Relaxed surfaces of DyGaO3 (P63cm)

Miller indices refer to the conventional cell with roughly a = 6.1 Å, c = 11.6 Å. A slab's termination, or an adsorbate's site, needn't be the most stable one. Unless it was free, the lattice is the bulk crystal's, which may come from another functional.

A (11-20) slab (24 Dy, 24 Ga and 72 O atoms), relaxed in r2SCAN:
120
Lattice="10.4775 0 0 0 11.6122 0 0 0 26.7633" pbc="T T F"
O 0 1.659 7.659
O 3.593 1.794 7.838
O 6.884 1.794 7.838
O 3.386 9.863 7.789
O 7.091 9.863 7.789
O 0 9.737 7.918
Ga 3.489 0.017 8.167
Ga 6.989 0.017 8.167
Ga 0 11.515 8.152
Dy 1.714 2.577 8.841
Dy 8.763 2.577 8.841
Dy 5.239 3.098 8.834
Dy 1.78 8.541 8.841
Dy 8.698 8.541 8.841
Dy 5.239 9.095 8.882
O 1.748 6.152 9.033
O 8.73 6.152 9.033
O 1.742 0.176 9.055
O 8.735 0.176 9.055
O 5.239 5.396 9.077
O 5.239 11.418 9.073
O 0 3.893 9.601
O 3.701 7.734 9.718
O 6.776 7.734 9.718
O 3.28 3.844 9.835
O 7.198 3.844 9.835
Ga 0 5.845 9.777
Ga 3.486 5.782 9.79
Ga 6.991 5.782 9.79
O 0 7.819 9.963
O 5.239 1.927 10.713
O 1.91 9.707 10.787
O 8.567 9.707 10.787
Ga 5.239 0.017 11.014
O 1.59 1.886 10.954
O 8.888 1.886 10.954
Ga 1.755 11.592 10.993
Ga 8.722 11.592 10.993
O 5.239 9.737 11.055
Dy 0 3.226 11.841
O 0 5.577 11.82
O 3.488 5.99 11.833
O 6.989 5.99 11.833
O 3.493 0.236 11.913
O 6.984 0.236 11.913
Dy 3.476 2.766 11.855
Dy 7.002 2.766 11.855
Dy 3.505 8.457 11.852
Dy 6.973 8.457 11.852
Dy 0 8.957 11.856
O 0 11.323 11.903
O 5.239 3.935 12.706
Ga 1.745 5.814 12.816
Ga 5.239 5.793 12.809
Ga 8.732 5.814 12.816
O 1.613 7.69 12.803
O 8.865 7.69 12.803
O 1.865 3.948 12.972
O 8.612 3.948 12.972
O 5.239 7.66 13.066
O 0 1.854 13.698
O 3.373 9.754 13.791
O 7.104 9.754 13.791
Ga 3.494 0.008 13.947
Ga 6.984 0.008 13.947
O 3.626 1.884 13.96
O 6.852 1.884 13.96
Ga 0 11.599 13.954
O 0 9.741 14.057
O 1.75 0.184 14.931
O 8.727 0.184 14.931
Dy 1.734 2.651 14.912
Dy 8.743 2.651 14.912
Dy 5.239 3.15 14.908
O 5.239 5.517 14.86
O 1.745 6.042 14.851
O 8.732 6.042 14.851
Dy 1.763 8.572 14.908
Dy 8.714 8.572 14.908
Dy 5.239 9.032 14.922
O 5.239 11.383 14.944
O 0 3.931 15.708
Ga 0 5.823 15.75
Ga 3.483 5.786 15.77
Ga 6.994 5.786 15.77
O 3.649 7.692 15.809
O 6.829 7.692 15.809
O 3.328 3.901 15.976
O 7.149 3.901 15.976
O 0 7.733 16.051
O 5.239 2.012 16.8
O 1.959 9.65 16.929
O 8.519 9.65 16.929
Ga 5.239 0.038 16.986
O 1.537 1.928 17.045
O 8.94 1.928 17.045
Ga 1.752 11.589 16.973
Ga 8.725 11.589 16.973
O 5.239 9.699 17.163
O 3.491 0.346 17.73
O 6.986 0.346 17.73
O 0 5.612 17.69
O 3.496 5.982 17.708
O 6.981 5.982 17.708
O 0 11.202 17.686
Dy 3.459 2.735 17.923
Dy 7.019 2.735 17.923
Dy 0 3.289 17.882
Dy 3.525 8.383 17.922
Dy 6.953 8.383 17.922
Dy 0 8.904 17.929
Ga 5.239 5.709 18.611
Ga 1.75 5.823 18.596
Ga 8.728 5.823 18.596
O 5.239 3.931 18.845
O 1.645 7.6 18.926
O 8.832 7.6 18.926
O 1.852 4.057 18.974
O 8.625 4.057 18.974
O 5.239 7.465 19.104

A (10-14) slab (30 Dy, 30 Ga and 90 O atoms), relaxed in r2SCAN with the first 50 atoms held:
150
Lattice="6.0492 0 0 0 23.9573 0 0 0 27.6012" pbc="T T F"
Dy 0 3.879 11.947
Dy 0 15.858 11.947
O 4.874 1.954 12.076
Ga 1.011 9.971 12.122
O 1.175 13.933 12.076
Ga 5.038 21.95 12.122
O 1.089 5.883 12.25
O 3.025 10.072 12.314
O 4.96 17.862 12.25
O 3.025 22.05 12.314
O 0 8.316 12.748
O 0 20.295 12.748
O 2.1 0.553 12.852
O 3.949 12.532 12.852
O 4.114 4.602 12.961
Ga 4.027 8.439 12.971
O 1.935 16.58 12.961
Ga 2.022 20.418 12.971
Dy 3.025 2.592 13.226
Dy 3.025 14.571 13.226
Dy 0 0.824 13.639
Dy 0 12.803 13.639
Ga 1.011 6.908 13.819
O 0.925 10.752 13.839
Ga 5.038 18.886 13.819
O 5.124 22.731 13.839
O 0.846 2.951 13.875
O 5.203 14.93 13.875
O 3.025 7.017 14.006
O 3.025 18.996 14.006
Dy 3.025 11.276 14.486
Dy 3.025 23.254 14.486
O 4.199 9.351 14.615
O 1.85 21.329 14.615
Ga 4.036 5.389 14.661
Ga 2.014 17.368 14.661
O 4.114 1.301 14.79
O 1.935 13.28 14.79
O 0 5.49 14.853
O 0 17.468 14.853
O 3.025 3.734 15.288
O 3.025 15.713 15.288
O 0.925 7.95 15.392
O 5.124 19.928 15.392
O 1.089 0.02 15.5
Ga 1.003 3.857 15.51
O 4.96 11.998 15.5
Ga 5.047 15.836 15.51
Dy 0 9.988 15.766
Dy 0 21.967 15.766
O 0.287 4.609 7.621
O 5.762 16.587 7.621
O 2.132 9.745 7.769
O 3.917 21.724 7.769
O 1.95 1.583 7.953
O 4.099 13.562 7.953
Dy 2.936 11.814 8.226
Dy 3.113 23.793 8.226
Ga 1.853 5.056 8.27
Ga 4.196 17.034 8.27
O 3.278 3.99 8.596
O 2.771 15.969 8.596
Dy 0.177 10 8.705
Dy 5.872 21.979 8.705
Ga 5.125 4.046 8.85
O 5.186 8.069 8.772
Ga 0.925 16.024 8.85
O 0.864 20.047 8.772
O 5.136 0.102 8.854
O 0.914 12.081 8.854
Dy 3.143 8.524 9.274
Dy 2.907 20.503 9.274
O 1.983 6.474 9.387
O 4.066 18.452 9.387
Ga 1.953 2.351 9.56
O 4.142 10.542 9.62
Ga 4.096 14.33 9.56
O 1.907 22.521 9.62
O 5.965 2.633 9.81
O 0.084 14.612 9.81
O 3.043 0.843 10.328
O 5.119 5.18 10.332
O 3.006 12.822 10.328
O 0.93 17.159 10.332
O 1.186 9.158 10.43
O 4.863 21.136 10.43
Ga 5.03 1.013 10.454
Ga 1.019 12.991 10.454
Dy 6.042 7.219 10.609
Dy 0.007 19.197 10.609
O 2.112 3.423 11.117
O 3.937 15.402 11.117
Dy 3.055 5.512 11.244
Dy 2.994 17.491 11.244
O 3.89 7.582 11.306
Ga 4.03 11.454 11.296
O 2.159 19.561 11.306
Ga 2.019 23.433 11.296
O 6.036 11.543 11.461
O 0.013 23.522 11.461
Dy 3.04 8.187 16.176
Dy 3.009 20.165 16.176
Ga 4.061 2.363 16.371
O 3.941 6.16 16.366
Ga 1.988 14.341 16.371
O 2.108 18.139 16.366
O 6.046 2.481 16.469
O 2.165 10.344 16.546
O 0.004 14.46 16.469
O 3.884 22.322 16.546
O 1.255 4.776 17.138
Dy 6.026 6.643 17.111
O 4.794 16.754 17.138
Dy 0.024 18.622 17.111
Ga 1.011 0.85 17.184
Ga 5.039 12.829 17.184
O 3.003 0.976 17.259
O 4.988 8.662 17.291
O 3.046 12.954 17.259
O 1.061 20.64 17.291
O 5.963 11.183 17.783
O 0.087 23.162 17.783
O 4.025 3.288 18.027
O 2.024 15.267 18.027
Ga 1.979 11.479 18.077
Ga 4.071 23.458 18.077
O 2.041 7.423 18.168
O 4.009 19.402 18.168
Dy 3.121 5.325 18.429
Dy 2.929 17.303 18.429
Dy 0.163 3.71 18.713
Dy 5.887 15.689 18.713
O 0.951 1.631 18.849
Ga 5.097 9.794 18.778
O 5.098 13.61 18.849
Ga 0.952 21.772 18.778
O 5.207 5.68 18.877
O 0.842 17.659 18.877
O 3.304 9.978 19.198
O 2.746 21.957 19.198
Ga 1.914 8.834 19.291
Ga 4.135 20.813 19.291
Dy 2.92 2.018 19.473
Dy 3.129 13.997 19.473
O 4.204 0.341 19.635
O 1.845 12.32 19.635
O 2.038 4.063 19.822
O 4.011 16.042 19.822
O 0.315 9.192 19.924
O 5.734 21.17 19.924

A (10-14) slab (30 Dy, 30 Ga and 90 O atoms), relaxed in r2SCAN with the first 50 atoms held:
150
Lattice="6.0492 0 0 0 23.9573 0 0 0 27.5567" pbc="T T F"
Dy 3.025 2.592 11.902
Dy 3.025 14.571 11.902
O 3.949 0.541 12.101
O 2.179 4.719 12.138
Ga 2.014 8.676 12.082
O 2.1 12.52 12.101
O 3.87 16.698 12.138
Ga 4.036 20.654 12.082
O 0 8.785 12.269
O 0 20.764 12.269
Dy 0 1.065 12.748
Dy 0 13.044 12.748
Ga 5.038 7.157 12.924
O 4.874 11.119 12.878
Ga 1.011 19.136 12.924
O 1.175 23.097 12.878
O 4.96 3.069 13.052
O 3.025 7.258 13.115
O 1.089 15.048 13.052
O 3.025 19.236 13.115
O 0 5.502 13.55
O 0 17.481 13.55
O 2.1 9.718 13.654
O 3.949 21.696 13.654
O 1.935 1.788 13.762
Ga 2.022 5.625 13.772
O 4.114 13.766 13.762
Ga 4.027 17.604 13.772
Dy 3.025 11.756 14.028
Dy 3.025 23.735 14.028
Dy 0 9.989 14.441
Dy 0 21.967 14.441
Ga 5.038 4.094 14.621
O 5.124 7.938 14.641
Ga 1.011 16.072 14.621
O 0.925 19.916 14.641
O 5.203 0.137 14.677
O 0.846 12.116 14.677
O 3.025 4.203 14.808
O 3.025 16.181 14.808
Dy 3.025 8.461 15.288
Dy 3.025 20.44 15.288
O 1.85 6.537 15.417
O 4.199 18.515 15.417
Ga 2.014 2.575 15.463
Ga 4.036 14.553 15.463
O 4.114 10.465 15.592
O 1.935 22.444 15.592
O 0 2.675 15.655
O 0 14.654 15.655
O 1.032 8.436 7.81
O 5.017 20.415 7.81
O 2.607 3.506 7.894
O 3.442 15.484 7.894
O 1.174 0.155 7.997
Dy 0.114 10.456 7.978
O 4.875 12.133 7.997
Dy 5.935 22.435 7.978
O 5.627 2.523 8.18
O 0.422 14.501 8.18
Ga 0.922 3.661 8.399
Ga 5.127 15.639 8.399
O 3.916 6.918 8.618
O 2.134 18.897 8.618
Ga 3.93 2.694 8.828
O 1.97 10.907 8.766
Ga 2.119 14.673 8.828
O 4.08 22.885 8.766
Dy 2.882 8.842 8.947
Dy 3.168 20.82 8.947
Dy 5.954 7.251 9.248
Dy 0.095 19.23 9.248
O 0.837 5.141 9.437
O 5.212 17.12 9.437
Ga 1.13 1.003 9.542
O 5.102 9.344 9.546
Ga 4.919 12.982 9.542
O 0.947 21.323 9.546
O 3.1 1.303 9.813
O 2.949 13.282 9.813
Dy 3.029 5.719 10.179
Dy 3.02 17.698 10.179
O 4.166 3.783 10.336
O 1.883 15.761 10.336
Ga 2.018 11.673 10.436
Ga 4.031 23.651 10.436
O 1.864 7.647 10.503
O 4.185 19.625 10.503
O 6.035 11.724 10.597
O 0.014 23.703 10.597
O 0.905 2.332 10.893
O 5.144 14.31 10.893
O 3.018 10.016 11.05
O 3.031 21.995 11.05
O 4.957 6.378 11.218
O 1.093 18.356 11.218
Ga 5.006 10.146 11.269
Ga 1.043 22.125 11.269
Dy 6.025 4.405 11.516
Dy 0.024 16.384 11.516
O 3.05 0.967 16.039
O 2.999 12.945 16.039
O 5.146 5.116 16.198
O 0.903 17.095 16.198
Ga 5.054 1.107 16.303
Ga 0.995 13.085 16.303
O 1.047 9.171 16.4
O 5.002 21.15 16.4
Dy 6.012 7.139 16.555
Dy 0.037 19.118 16.555
Dy 3.048 5.342 17.012
Dy 3.001 17.32 17.012
O 2.019 3.356 17.173
O 3.84 7.461 17.157
Ga 4.025 11.504 17.164
O 6.031 11.682 17.215
O 4.03 15.335 17.173
O 2.21 19.44 17.157
Ga 2.024 23.482 17.164
O 0.018 23.661 17.215
O 4.848 1.894 18.034
O 3.105 10.035 18.013
Ga 1.135 10.184 18.005
O 1.201 13.872 18.034
O 2.945 22.013 18.013
Ga 4.914 22.162 18.005
Dy 5.956 3.877 18.073
Dy 0.093 15.855 18.073
O 1.086 5.953 18.229
O 4.963 17.931 18.229
O 2.127 0.571 18.677
Ga 3.906 8.501 18.699
O 3.922 12.55 18.677
Ga 2.143 20.48 18.699
O 4.006 4.496 18.785
O 5.794 8.307 18.78
O 2.043 16.474 18.785
O 0.255 20.285 18.78
Dy 2.881 2.624 19.009
Dy 3.168 14.602 19.009
Dy 0.119 0.701 19.357
Ga 1.196 7.369 19.354
Dy 5.931 12.68 19.357
Ga 4.853 19.347 19.354
O 0.814 10.791 19.649
O 5.235 22.77 19.649
O 0.853 2.81 19.763
O 5.196 14.789 19.763
O 2.759 7.861 19.969
O 3.29 19.839 19.969

A (10-10) slab (12 Dy, 12 Ga and 36 O atoms), relaxed in r2SCAN:
60
Lattice="6.0492 0 0 0 11.6122 0 0 0 24.3525" pbc="T T F"
O 4.25 4.046 7.695
O 1.799 9.852 7.695
O 2.069 1.815 7.818
O 3.98 7.621 7.818
Dy 5.979 2.62 7.909
Dy 0.071 8.426 7.909
O 5.952 0.312 8.011
O 0.097 6.118 8.011
Ga 1.765 0.025 8.096
Ga 4.284 5.831 8.096
Dy 3 3.153 9.422
Dy 3.049 8.959 9.422
O 0.837 3.861 9.492
O 5.212 9.667 9.492
O 4.833 1.925 9.606
O 3.015 5.536 9.633
Ga 1.054 5.79 9.589
O 1.216 7.731 9.606
O 3.035 11.342 9.633
Ga 4.995 11.596 9.589
O 2.078 1.86 11.137
O 3.972 7.666 11.137
O 6.009 0.181 11.29
Dy 6.035 2.713 11.341
Ga 4.039 5.786 11.339
O 0.04 5.987 11.29
Dy 0.014 8.519 11.341
Ga 2.01 11.592 11.339
O 4.103 3.922 11.425
O 1.946 9.728 11.425
O 1.078 3.922 12.927
O 4.971 9.728 12.927
Dy 3.01 2.713 13.012
Ga 1.015 5.786 13.013
Dy 3.039 8.519 13.012
Ga 5.034 11.592 13.013
O 2.984 0.181 13.062
O 3.065 5.987 13.062
O 5.102 1.86 13.216
O 0.947 7.666 13.216
O 1.809 1.925 14.746
O 6.039 5.536 14.72
O 4.241 7.731 14.746
O 0.01 11.342 14.72
Ga 4.078 5.79 14.763
Ga 1.971 11.596 14.763
Dy 6.025 3.153 14.931
O 3.862 3.861 14.861
Dy 0.024 8.959 14.931
O 2.187 9.667 14.861
Ga 4.79 0.025 16.256
O 2.928 0.312 16.341
Ga 1.26 5.831 16.256
O 3.122 6.118 16.341
Dy 2.954 2.62 16.443
Dy 3.095 8.426 16.443
O 5.093 1.815 16.534
O 0.956 7.621 16.534
O 1.226 4.046 16.658
O 4.823 9.852 16.658

A (11-22) slab (24 Dy, 24 Ga and 72 O atoms), relaxed in r2SCAN with the first 48 atoms held:
120
Lattice="10.4775 0 0 0 13.0933 0 0 0 26.2871" pbc="T T F"
O 3.352 7.741 11.323
O 7.126 7.741 11.323
Ga 0 3.283 11.359
Ga 3.488 3.279 11.366
Ga 6.99 3.279 11.366
O 0 7.629 11.539
Dy 1.746 6.141 11.717
Dy 8.731 6.141 11.717
Dy 3.492 12.687 11.717
Dy 6.985 12.687 11.717
Dy 0 0.034 11.946
Dy 5.239 6.58 11.946
O 3.637 4.986 12.159
O 6.841 4.986 12.159
Ga 0 9.359 12.263
Ga 3.488 9.362 12.256
Ga 6.99 9.362 12.256
O 0 4.871 12.38
O 5.239 0.3 13.039
O 0 2.123 13.035
O 5.239 8.67 13.035
O 0 11.106 12.979
O 3.637 10.99 13.201
O 6.841 10.99 13.201
O 1.887 0.188 13.255
O 8.591 0.188 13.255
O 3.492 2.541 13.252
O 6.985 2.541 13.252
O 1.746 9.087 13.252
O 8.731 9.087 13.252
Ga 1.751 1.882 14.049
Ga 5.239 1.885 14.041
Ga 8.726 1.882 14.049
O 1.887 6.344 14.005
O 8.591 6.344 14.005
O 5.239 6.231 14.221
Dy 3.492 4.743 14.4
Dy 6.985 4.743 14.4
Dy 1.746 11.29 14.4
Dy 8.731 11.29 14.4
Dy 0 5.183 14.629
Dy 5.239 11.729 14.629
O 1.602 3.589 14.841
O 8.875 3.589 14.841
Ga 1.751 7.965 14.938
Ga 5.239 7.961 14.946
Ga 8.726 7.965 14.938
O 5.239 3.473 15.063
O 0 6.213 7.449
O 3.515 6.017 7.555
O 6.963 6.017 7.555
O 1.661 3.606 7.797
O 8.817 3.606 7.797
Ga 1.694 5.395 7.874
Ga 8.784 5.395 7.874
O 5.239 3.408 7.995
Ga 5.239 5.219 8.053
O 5.239 9.212 8.747
O 1.835 9.277 8.687
O 8.642 9.277 8.687
Dy 3.493 7.733 9.022
Dy 6.984 7.733 9.022
Dy 1.756 2.064 9.104
Dy 8.721 2.064 9.104
Dy 0 7.898 9.142
Dy 5.239 1.749 9.271
O 1.687 6.435 9.493
O 8.79 6.435 9.493
O 5.239 6.39 9.604
Ga 1.717 10.658 9.831
Ga 5.239 10.666 9.775
Ga 8.761 10.658 9.831
O 5.239 12.483 10.062
O 0 1.664 10.25
O 1.635 12.396 10.345
O 8.842 12.396 10.345
O 3.394 1.537 10.388
O 7.083 1.537 10.388
O 0 10.046 10.494
O 1.746 3.63 10.706
O 8.731 3.63 10.706
O 3.518 10.474 10.686
O 6.96 10.474 10.686
O 5.239 3.271 10.77
O 3.497 7.962 15.534
O 6.98 7.962 15.534
O 5.239 0.753 15.598
O 0 7.481 15.595
O 0 12.083 15.681
O 1.791 1.133 15.777
O 8.687 1.133 15.777
O 5.239 9.799 15.927
O 1.584 9.63 16.044
O 8.893 9.63 16.044
O 3.388 11.902 16.122
O 7.089 11.902 16.122
Ga 0 0.629 16.416
Ga 3.475 0.599 16.521
Ga 7.002 0.599 16.521
O 3.431 4.857 16.7
O 7.046 4.857 16.7
O 0 4.761 16.841
Dy 3.457 9.479 17.084
Dy 7.02 9.479 17.084
Dy 1.755 3.373 17.189
Dy 8.722 3.373 17.189
Dy 5.239 3.584 17.324
Dy 0 8.863 17.33
O 0 1.941 17.649
O 3.594 2.013 17.615
O 6.884 2.013 17.615
Ga 3.407 5.991 18.266
Ga 7.071 5.991 18.266
O 3.251 7.799 18.299
O 7.227 7.799 18.299
Ga 0 5.666 18.529
O 5.239 5.389 18.667
O 0 7.428 18.726
O 1.801 5.022 18.811
O 8.676 5.022 18.811

A (0001) slab (6 Dy, 6 Ga and 18 O atoms), relaxed in r2SCAN with the first 12 atoms held:
30
Lattice="6.0492 0 0 -3.0246 5.2387 0 0 0 25.2885" pbc="T T F"
O 0 0 11.342
Ga 4.027 0 11.596
Ga 1.011 1.751 11.596
Ga -2.014 3.488 11.596
O 3.025 1.746 11.812
O 0 3.492 11.812
O 4.199 0 13.476
O 0.925 1.602 13.476
O -2.1 3.637 13.476
Dy 3.025 1.746 14.296
Dy 0 3.492 14.296
Dy 0 0 14.792
O 1.919 0 7.728
O -0.96 1.662 7.728
O 2.065 3.577 7.728
Dy 3.025 1.746 8.441
Dy 0 3.492 8.441
Dy 0 0 8.832
O 3.865 0 9.77
O 1.092 1.892 9.77
O -1.932 3.347 9.77
O 2.152 0 15.608
O -1.076 1.863 15.608
O 1.949 3.375 15.608
Ga 2.087 0 17.449
Ga -1.043 1.807 17.449
Ga 1.981 3.432 17.449
O 0 0 17.578
O 3.025 1.746 17.861
O 0 3.492 17.861
